Relaxed structures: Ag2RhCl6

One point defect at a time was put into Ag2RhCl6: Cl vacancy; Rh vacancy. The perfect cell has 36 atoms. Its lattice was held, and the atoms relaxed.

Ag2RhCl6 (R-3), relaxed in r2SCAN+rVV10:
{"group": "R-3", "cell": {"a": 6.51, "c": 16.236}, "sites": [["Ag", "6c", 0, 0, 0.3249], ["Cl", "18f", 0.0153, 0.7146, 0.0829], ["Rh", "3a", 0, 0, 0]]}

A neutral Cl vacancy in Ag2RhCl6 (R-3), 36-atom cell, relaxed in r2SCAN+D3(BJ):
35
Lattice="-6.5207 -3.7647 5.4385 6.5207 -3.7647 5.4385 0 7.5294 5.4385" pbc="T T T"
Cl -1.065 -2.169 4.098
Cl -1.265 2.008 4.225
Cl 2.236 0.134 4.293
Rh -3.268 1.872 5.44
Rh -0.008 -3.754 5.455
Ag -3.222 -1.983 5.46
Ag -0.061 0.016 5.515
Rh 3.196 1.878 5.468
Ag -0.069 3.799 5.617
Ag 3.217 -1.861 5.9
Cl -1.985 -3.982 6.699
Cl -5.424 -2.203 6.744
Cl 4.45 0.343 6.676
Cl 0.963 5.825 6.711
Cl -2.515 3.613 6.798
Cl 4.701 -3.714 6.915
Cl 0.665 -2.075 6.935
Cl -2.272 0.299 6.865
Cl 1.545 1.945 6.981
Cl -0.696 2.096 9.411
Cl -4.737 3.704 9.383
Cl 2.474 -3.627 9.517
Cl -4.366 -0.368 9.516
Cl 2.257 -0.335 9.452
Cl -0.995 -5.854 9.57
Cl 5.39 2.166 9.554
Cl 1.971 4.023 9.674
Ag -3.243 1.879 10.409
Ag 0.079 -3.842 10.692
Ag 0.091 -0.004 10.827
Ag 3.198 1.963 10.843
Rh 6.502 3.754 10.866
Cl -2.18 -0.146 11.925
Cl 1.255 -2.023 12.089
Cl 1.053 2.179 12.232

A neutral Cl vacancy in Ag2RhCl6 (R-3), 36-atom cell, relaxed in rVV10:
35
Lattice="-6.6513 -3.8401 5.3163 6.6513 -3.8401 5.3163 0 7.6802 5.3163" pbc="T T T"
Cl -1.099 -2.222 3.969
Cl 2.3 0.15 4.128
Cl -1.294 2.06 4.081
Rh -0.003 -3.831 5.333
Ag -0.054 0.008 5.336
Rh -3.331 1.907 5.316
Rh 3.253 1.915 5.35
Ag -3.312 -2.003 5.364
Ag -0.055 3.885 5.509
Ag 3.29 -1.903 5.723
Cl 4.532 0.335 6.545
Cl -2 -4.043 6.624
Cl -5.596 -2.203 6.637
Cl 1.006 5.973 6.619
Cl -2.306 0.282 6.728
Cl -2.542 3.659 6.703
Cl 4.776 -3.821 6.783
Cl 0.695 -2.107 6.809
Cl 1.536 1.96 6.864
Cl 2.501 -3.68 9.245
Cl 2.298 -0.324 9.22
Cl -0.726 2.127 9.17
Cl -4.806 3.816 9.156
Cl -1.034 -6 9.295
Cl -4.439 -0.358 9.269
Cl 5.557 2.18 9.291
Cl 2.004 4.098 9.4
Ag -3.31 1.928 10.234
Ag 0.054 -3.895 10.393
Ag 0.071 -0.02 10.613
Ag 3.296 1.978 10.588
Rh 6.634 3.835 10.623
Cl -2.241 -0.164 11.719
Cl 1.287 -2.075 11.862
Cl 1.089 2.219 11.988

A neutral Cl vacancy in Ag2RhCl6 (R-3), 36-atom cell, relaxed in r2SCAN+rVV10:
35
Lattice="-6.5098 -3.7584 5.412 6.5098 -3.7584 5.412 0 7.5168 5.412" pbc="T T T"
Cl -1.057 -2.162 4.072
Cl -1.252 2.016 4.203
Cl 2.234 0.122 4.277
Rh -0.011 -3.749 5.432
Ag -3.214 -1.984 5.431
Rh -3.258 1.868 5.412
Rh 3.194 1.875 5.44
Ag -0.053 0.016 5.492
Ag -0.063 3.8 5.601
Ag 3.198 -1.858 5.947
Cl -1.998 -3.988 6.656
Cl -5.417 -2.189 6.71
Cl 4.452 0.348 6.653
Cl 0.985 5.82 6.675
Cl -2.258 0.299 6.841
Cl -2.516 3.614 6.772
Cl 4.703 -3.723 6.906
Cl 0.644 -2.078 6.929
Cl 1.546 1.949 6.959
Cl -0.68 2.095 9.345
Cl -4.744 3.715 9.313
Cl 2.254 -0.336 9.395
Cl -1.025 -5.849 9.526
Cl 2.484 -3.628 9.461
Cl -4.364 -0.374 9.457
Cl 5.376 2.158 9.505
Cl 1.979 4.029 9.643
Ag -3.23 1.881 10.288
Ag 0.072 -3.833 10.608
Ag 0.087 -0.015 10.763
Ag 3.186 1.962 10.795
Rh 6.488 3.75 10.813
Cl -2.176 -0.135 11.862
Cl 1.252 -2.032 12.028
Cl 1.041 2.165 12.182

A neutral Rh vacancy in Ag2RhCl6 (R-3), 36-atom cell, relaxed in r2SCAN+D3(BJ):
{"group": "R-3", "cell": {"a": 13.041, "c": 16.316}, "sites": [["Ag", "6c", 0, 0, 0.1724], ["Ag", "18f", 0.0012, 0.5089, 0.3353], ["Cl", "18f", 0.0097, 0.1775, 0.4033], ["Cl", "18f", 0.0132, 0.6971, 0.4159], ["Cl", "18f", 0.0239, 0.8448, 0.9142], ["Cl", "18f", 0.0246, 0.8285, 0.2433], ["Rh", "9e", 0, 0.5, 0]]}

A neutral Rh vacancy in Ag2RhCl6 (R-3), 36-atom cell, relaxed in rVV10:
{"group": "R-3", "cell": {"a": 13.303, "c": 15.949}, "sites": [["Ag", "6c", 0, 0, 0.1735], ["Ag", "18f", 0.0023, 0.5087, 0.3337], ["Cl", "18f", 0.0112, 0.1746, 0.4044], ["Cl", "18f", 0.0148, 0.6969, 0.4192], ["Cl", "18f", 0.0218, 0.8416, 0.9135], ["Cl", "18f", 0.0243, 0.8256, 0.2398], ["Rh", "9e", 0, 0.5, 0]]}

A neutral Rh vacancy in Ag2RhCl6 (R-3), 36-atom cell, relaxed in r2SCAN+rVV10:
{"group": "R-3", "cell": {"a": 13.02, "c": 16.236}, "sites": [["Ag", "6c", 0, 0, 0.1731], ["Ag", "18f", 0.0013, 0.5088, 0.3351], ["Cl", "18f", 0.0097, 0.1766, 0.4034], ["Cl", "18f", 0.0132, 0.6968, 0.4165], ["Cl", "18f", 0.0237, 0.8447, 0.914], ["Cl", "18f", 0.0242, 0.8278, 0.2428], ["Rh", "9e", 0, 0.5, 0]]}
